Relaxed structures from a DFT study of a stack of SiO2 on Si(001) (model 2)

They can include metastable forms and reference structures, such as a clean host or a free molecule. Learned potentials proposed many of the starting structures, and made any amorphous part.

A periodic cell (H6O84Si167), relaxed in r2SCAN:
257
Lattice="12.1738 0 0 0 12.1738 0 0.0833 -0.0539 29.9199" pbc="T T T"
H 12.123 8.181 0.055
Si 9.068 6.951 0.206
Si 7.026 10.748 0.538
Si 4.106 5.248 0.667
O 7.851 7.935 0.66
Si 0.933 0.408 0.816
O 8.603 5.577 0.926
H 3.526 1.232 1.116
Si 10.06 3.009 1.089
O 3.86 6.799 1.056
Si 11.164 7.756 1.09
O 2.043 11.422 1.141
Si 4.911 1.76 1.218
Si 0.023 4.098 1.218
Si 10.908 11.644 1.257
Si 7.314 8.842 1.937
O 2.984 9.1 1.884
Si 6.145 0.053 2.211
Si 8.733 4.591 2.229
Si 1.132 2.335 2.296
Si 4.735 3.758 2.369
Si 3.538 7.649 2.413
Si 9.919 1.15 2.48
Si 12.053 6.068 2.462
Si 10.992 9.655 2.464
Si 2.511 10.564 2.454
Si 6.737 4.272 3.533
Si 5.586 7.999 3.504
Si 7.928 0.661 3.634
Si 9.03 9.187 3.619
Si 4.351 11.496 3.614
Si 2.955 3.004 3.679
Si 1.794 6.675 3.704
Si 10.272 5.458 3.82
Si 0.634 10.222 3.827
Si 11.645 1.812 3.874
Si 6.128 6.125 4.896
Si 3.676 1.162 4.976
Si 7.306 2.477 4.989
Si 9.636 7.349 5.043
Si 4.937 9.713 5.015
Si 8.49 10.992 5.016
Si 2.39 4.837 5.051
Si 0.047 12.106 5.129
Si 10.97 3.654 5.157
Si 1.22 8.429 5.168
Si 4.289 5.478 6.308
Si 1.893 0.561 6.418
Si 5.486 1.828 6.35
Si 9.11 3.032 6.426
Si 7.854 6.702 6.404
Si 11.499 7.886 6.433
Si 3.101 9.092 6.403
Si 6.702 10.358 6.404
Si 10.333 11.538 6.403
Si 0.615 4.269 6.486
Si 6.094 0.01 7.739
Si 4.88 3.657 7.717
Si 3.678 7.269 7.746
Si 9.737 1.191 7.762
Si 1.249 2.397 7.772
Si 8.499 4.871 7.765
Si 12.14 6.087 7.818
Si 7.278 8.528 7.769
Si 10.936 9.726 7.781
Si 2.482 10.918 7.775
Si 7.919 0.581 9.113
Si 11.583 1.775 9.119
Si 3.066 3.035 9.117
Si 6.686 4.247 9.126
Si 1.831 6.712 9.122
Si 5.463 7.914 9.133
Si 9.107 9.117 9.126
Si 0.62 10.33 9.115
Si 4.291 11.569 9.122
Si 10.317 5.458 9.155
Si 3.667 1.201 10.494
Si 7.288 2.387 10.468
Si 10.943 3.596 10.466
Si 2.44 4.871 10.459
Si 6.098 6.096 10.478
Si 9.725 7.314 10.492
Si 1.224 8.532 10.508
Si 4.869 9.754 10.493
Si 8.525 10.943 10.493
Si 12.194 12.131 10.512
Si 9.116 2.957 11.816
Si 0.6 4.246 11.79
Si 4.272 5.48 11.818
Si 6.695 10.364 11.846
Si 1.858 0.562 11.877
Si 5.484 1.789 11.869
Si 7.91 6.727 11.854
Si 11.543 7.935 11.855
Si 3.042 9.183 11.868
Si 10.362 11.5 11.873
Si 1.247 2.437 13.142
Si 8.5 4.822 13.095
Si 12.122 6.067 13.132
Si 3.686 7.332 13.143
Si 9.71 1.132 13.213
Si 4.902 3.654 13.178
Si 7.35 8.596 13.223
Si 10.978 9.717 13.325
Si 6.033 12.123 13.266
Si 2.429 10.941 13.352
Si 1.8 6.734 14.382
Si 11.597 1.79 14.454
Si 3.081 3.034 14.502
Si 6.739 4.263 14.53
Si 10.27 5.423 14.468
Si 5.516 7.954 14.514
Si 7.87 0.513 14.602
Si 9.135 9.161 14.709
Si 0.597 10.342 14.769
Si 4.266 11.497 14.753
Si 2.54 4.976 15.694
Si 10.969 3.596 15.78
Si 6.351 6.197 15.819
Si 7.398 2.44 15.855
Si 9.401 7.108 15.876
Si 12.147 0.139 16.021
Si 3.665 1.278 15.964
Si 1.157 8.344 15.976
Si 4.858 9.564 16.119
Si 8.486 10.979 16.162
O 7.866 6.648 16.439
Si 0.608 4.478 16.953
Si 4.22 6.026 17.034
Si 11.485 7.283 17.134
Si 5.564 1.982 17.2
Si 9.349 2.599 17.189
Si 10.099 0.271 17.255
Si 1.793 0.902 17.346
Si 3.209 8.218 17.293
Si 6.746 9.949 17.547
O 12.122 5.848 17.605
O 5.309 3.323 18.087
H 2.16 11.944 18.235
O 6.028 0.841 18.252
Si 1.453 2.989 18.512
O 11.335 8.082 18.535
O 9.133 3.372 18.648
Si 4.261 4.393 18.703
O 2.999 8.528 18.899
O 2.882 3.597 19.04
Si 6.021 11.601 19.021
O 9.892 10.159 19.186
O 8.833 7.835 19.427
Si 7.279 8.381 19.352
Si 10.481 11.65 19.414
O 6.252 7.11 19.495
Si 10.238 8.638 19.559
O 4.526 11.371 19.619
O 0.464 2.906 19.795
O 12.053 11.668 19.867
O 4.868 4.928 20.104
Si 8.897 3.208 20.247
O 7.059 11.692 20.268
O 7.884 1.979 20.502
Si 2.938 8.329 20.507
H 7.057 9.193 20.571
O 9.641 0.069 20.67
Si 5.375 6.358 20.655
O 2.323 0.027 20.802
O 1.44 7.911 20.948
Si 8.11 0.47 21.034
O 10.305 2.881 20.968
O 8.24 4.502 20.974
O 4.07 7.265 20.998
O 10.968 8.655 20.991
Si 3.652 11.274 20.972
Si 11.889 2.736 21.208
O 3.245 9.738 21.221
Si 0.748 12.091 21.181
Si 12.195 7.899 21.729
O 0.156 1.293 21.783
O 11.719 6.359 21.799
O 6.309 5.997 21.938
O 4.554 11.734 22.223
O 0.131 3.836 22.298
Si 7.341 4.791 22.306
O 0.661 10.955 22.301
H 7.921 0.356 22.482
O 6.589 3.417 22.753
Si 12.016 5.275 22.947
O 0.113 8.611 23.193
O 8.252 5.228 23.579
Si 12.223 10.19 23.569
O 1.159 5.781 23.713
Si 4.595 0.015 23.767
O 4.961 1.581 23.758
O 10.714 10.739 23.789
O 10.822 5.294 24.018
Si 6.116 2.642 24.097
O 3.138 11.914 24.418
Si 9.428 4.787 24.611
O 5.707 11.399 24.618
O 9.547 3.172 24.721
O 7.332 1.844 24.829
O 8.205 10.643 24.764
O 6.322 8.881 24.95
O 0.964 10.481 24.88
O 3.244 5.214 25.013
O 5.615 6.353 24.959
Si 9.727 11.093 25.022
O 5.5 3.744 25.094
O 9.67 0.536 25.228
Si 1.659 5.4 25.186
Si 6.726 10.394 25.343
Si 8.837 1.912 25.438
Si 4.75 5.098 25.503
Si 2.388 10.973 25.491
O 0.981 3.974 25.604
Si 6.052 7.604 25.883
O 3.32 9.707 25.876
O 9.204 5.455 26.072
O 1.286 6.618 26.193
O 10.302 10.176 26.222
O 2.919 2.451 26.558
O 7.386 7.251 26.724
O 0.456 1.553 26.813
Si 1.383 2.907 26.765
O 4.861 7.909 26.933
O 2.152 11.749 26.887
O 8.773 2.231 27.019
O 6.671 10.543 26.975
O 4.731 5.164 27.12
H 3.63 2.653 27.177
Si 8.282 6.025 27.273
Si 3.733 8.999 27.283
O 12.019 8.5 27.49
Si 1.094 7.43 27.584
Si 11.127 9.872 27.567
Si 0.903 0.228 27.669
O 7.307 4.816 27.761
O 12.003 11.209 27.847
O 2.427 8.299 27.925
O 5.433 2.92 28.08
O 1.144 3.691 28.142
Si 5.773 4.512 28.154
O 5.505 0.297 28.262
O 4.417 10.058 28.315
Si 5.833 10.87 28.353
O 9.282 0.15 28.491
Si 8.877 1.72 28.532
O 9.158 6.59 28.519
O 0.922 6.279 28.729
O 10.004 9.784 28.759
Si 5.864 1.676 29.041
O 1.271 0.742 29.165
O 7.459 1.821 29.295
Si 1.312 4.787 29.296
O 9.88 2.646 29.398
O 5.494 5.127 29.614
Si 9.392 11.092 29.58
O 2.883 4.719 29.748

A periodic cell (H6O84Si167), relaxed in HSE06:
257
Lattice="12.1738 0 0 0 12.1738 0 0.0833 -0.0539 29.9199" pbc="T T T"
H 12.098 8.159 0.072
Si 9.046 6.94 0.231
Si 7.029 10.742 0.554
Si 4.106 5.251 0.686
O 7.834 7.922 0.693
Si 0.932 0.403 0.838
O 8.597 5.567 0.955
Si 10.052 3.006 1.112
O 3.89 6.799 1.09
Si 11.143 7.746 1.112
H 3.526 1.224 1.169
Si 4.913 1.752 1.246
Si 0.011 4.096 1.239
O 2.044 11.426 1.172
Si 10.911 11.636 1.285
O 2.986 9.098 1.907
Si 7.31 8.842 1.961
Si 6.153 0.046 2.229
Si 1.129 2.335 2.308
Si 8.733 4.587 2.257
Si 4.741 3.756 2.383
Si 3.543 7.652 2.435
Si 9.922 1.146 2.5
Si 12.044 6.065 2.484
Si 10.991 9.647 2.485
Si 2.514 10.56 2.474
Si 5.587 8.005 3.527
Si 6.737 4.269 3.552
Si 9.028 9.187 3.636
Si 4.357 11.493 3.627
Si 7.931 0.658 3.651
Si 2.956 3.002 3.686
Si 1.792 6.674 3.714
Si 10.27 5.456 3.841
Si 0.635 10.216 3.842
Si 11.648 1.812 3.886
Si 6.13 6.125 4.907
Si 3.679 1.162 4.98
Si 7.307 2.474 5.002
Si 4.939 9.715 5.032
Si 8.492 10.992 5.03
Si 2.39 4.835 5.056
Si 9.635 7.35 5.056
Si 0.048 12.103 5.136
Si 10.972 3.652 5.17
Si 1.222 8.425 5.18
Si 4.29 5.476 6.311
Si 1.895 0.56 6.42
Si 5.486 1.827 6.356
Si 9.112 3.03 6.433
Si 7.855 6.701 6.413
Si 11.499 7.884 6.439
Si 3.103 9.091 6.411
Si 6.705 10.359 6.415
Si 10.336 11.536 6.409
Si 0.618 4.268 6.492
Si 6.095 0.011 7.743
Si 4.882 3.657 7.718
Si 3.68 7.267 7.748
Si 9.74 1.189 7.764
Si 1.252 2.395 7.771
Si 8.501 4.87 7.768
Si 12.142 6.086 7.821
Si 7.279 8.528 7.773
Si 10.938 9.725 7.784
Si 2.483 10.918 7.776
Si 7.922 0.581 9.11
Si 11.587 1.774 9.116
Si 3.069 3.035 9.114
Si 6.688 4.246 9.125
Si 1.833 6.712 9.12
Si 5.464 7.914 9.132
Si 9.109 9.116 9.125
Si 0.622 10.329 9.113
Si 4.292 11.569 9.12
Si 10.319 5.457 9.155
Si 3.669 1.201 10.489
Si 7.29 2.385 10.461
Si 10.945 3.594 10.458
Si 2.443 4.872 10.452
Si 6.101 6.096 10.472
Si 9.727 7.313 10.487
Si 1.226 8.533 10.503
Si 4.87 9.754 10.486
Si 8.528 10.943 10.486
Si 12.197 12.13 10.506
Si 9.12 2.954 11.804
Si 0.602 4.247 11.778
Si 4.275 5.48 11.808
Si 7.911 6.727 11.846
Si 11.546 7.936 11.847
Si 6.696 10.367 11.833
Si 1.86 0.562 11.867
Si 5.487 1.787 11.86
Si 3.045 9.185 11.858
Si 10.365 11.499 11.862
Si 1.249 2.438 13.125
Si 8.503 4.817 13.077
Si 12.124 6.066 13.117
Si 3.69 7.334 13.128
Si 9.712 1.13 13.198
Si 4.907 3.655 13.162
Si 7.352 8.6 13.206
Si 10.983 9.72 13.313
Si 2.432 10.942 13.339
Si 6.034 12.122 13.255
Si 11.599 1.79 14.432
Si 10.273 5.417 14.447
Si 1.802 6.737 14.36
Si 3.083 3.035 14.477
Si 6.745 4.259 14.512
Si 5.519 7.959 14.495
Si 7.874 0.51 14.584
Si 9.135 9.164 14.687
Si 4.267 11.496 14.739
Si 0.603 10.344 14.755
Si 2.546 4.98 15.663
Si 7.401 2.433 15.835
Si 10.971 3.591 15.76
Si 6.36 6.2 15.787
Si 9.403 7.107 15.841
Si 3.664 1.283 15.94
Si 12.154 0.145 15.998
Si 1.16 8.342 15.955
Si 4.861 9.564 16.102
Si 8.489 10.98 16.142
O 7.872 6.65 16.405
Si 0.614 4.481 16.919
Si 4.23 6.032 16.991
Si 11.483 7.28 17.101
Si 10.106 0.271 17.224
Si 5.561 1.985 17.175
Si 9.35 2.594 17.166
Si 1.793 0.923 17.325
Si 3.211 8.212 17.268
Si 6.745 9.963 17.53
O 12.117 5.846 17.558
O 5.319 3.34 18.038
O 6.001 0.85 18.239
H 2.162 11.975 18.222
Si 1.466 3.014 18.489
O 11.328 8.059 18.507
O 9.125 3.356 18.627
Si 4.277 4.408 18.664
O 2.996 8.492 18.877
O 2.901 3.615 18.996
Si 6.016 11.613 19.007
O 9.94 10.16 19.146
Si 7.283 8.405 19.343
O 8.834 7.862 19.417
Si 10.502 11.656 19.383
O 6.26 7.137 19.493
Si 10.252 8.638 19.535
O 4.535 11.37 19.623
O 0.499 2.957 19.786
O 12.067 11.701 19.845
O 4.885 4.942 20.061
Si 8.912 3.204 20.229
O 7.066 11.704 20.241
O 7.906 1.978 20.506
Si 2.941 8.31 20.486
O 9.648 0.06 20.632
Si 5.388 6.361 20.636
H 7.063 9.226 20.555
O 2.332 0.017 20.798
O 10.331 2.886 20.923
O 1.447 7.892 20.939
Si 8.126 0.462 21.013
O 8.258 4.491 20.969
O 4.077 7.257 20.984
O 10.985 8.65 20.963
Si 3.654 11.26 20.968
Si 11.91 2.766 21.185
O 3.24 9.724 21.187
Si 0.755 12.112 21.165
Si 12.204 7.904 21.72
O 0.187 1.326 21.754
O 11.715 6.373 21.822
O 6.32 5.985 21.914
O 4.543 11.695 22.234
O 0.117 3.856 22.294
Si 7.35 4.782 22.293
O 0.632 10.992 22.293
H 7.945 0.326 22.46
O 6.593 3.414 22.742
Si 12.005 5.284 22.962
O 0.124 8.638 23.169
O 8.253 5.215 23.573
Si 12.223 10.21 23.56
O 4.984 1.56 23.732
O 1.143 5.777 23.738
Si 4.607 -0.001 23.768
O 10.713 10.739 23.808
O 10.809 5.295 24.029
Si 6.113 2.642 24.083
O 3.16 11.92 24.442
Si 9.417 4.791 24.622
O 5.722 11.387 24.615
O 7.329 1.869 24.836
O 9.544 3.181 24.755
O 8.21 10.625 24.792
O 0.977 10.497 24.86
O 3.225 5.227 25.035
O 5.602 6.349 24.964
O 6.323 8.871 24.971
Si 9.726 11.094 25.037
O 5.464 3.739 25.06
O 9.652 0.536 25.226
Si 1.642 5.404 25.211
Si 6.726 10.384 25.359
Si 8.829 1.915 25.453
Si 4.736 5.093 25.499
Si 2.386 10.984 25.498
O 0.971 3.981 25.64
Si 6.035 7.594 25.895
O 3.303 9.716 25.901
O 9.178 5.469 26.077
O 1.264 6.622 26.212
O 10.31 10.192 26.242
O 2.902 2.447 26.575
Si 1.374 2.912 26.794
O 7.355 7.237 26.751
O 0.442 1.564 26.855
O 4.834 7.9 26.93
O 2.132 11.762 26.887
O 8.768 2.21 27.037
O 6.657 10.544 26.987
O 4.735 5.141 27.114
H 3.616 2.638 27.187
Si 8.261 6.018 27.291
Si 3.721 8.995 27.296
O 12.013 8.508 27.513
Si 1.081 7.433 27.601
Si 11.124 9.88 27.588
Si 0.896 0.232 27.692
O 7.297 4.8 27.774
O 2.416 8.295 27.938
O 12.003 11.21 27.873
O 5.418 2.905 28.101
O 1.157 3.697 28.173
Si 5.763 4.495 28.161
O 5.484 0.281 28.293
O 4.42 10.036 28.333
Si 5.827 10.859 28.37
O 9.287 0.154 28.532
O 9.129 6.58 28.544
Si 8.867 1.716 28.555
O 0.909 6.282 28.745
O 10.003 9.791 28.777
Si 5.849 1.662 29.06
O 1.271 0.729 29.189
O 7.442 1.803 29.303
Si 1.3 4.797 29.322
O 9.852 2.652 29.425
O 5.473 5.117 29.613
Si 9.395 11.091 29.608
O 2.861 4.743 29.799
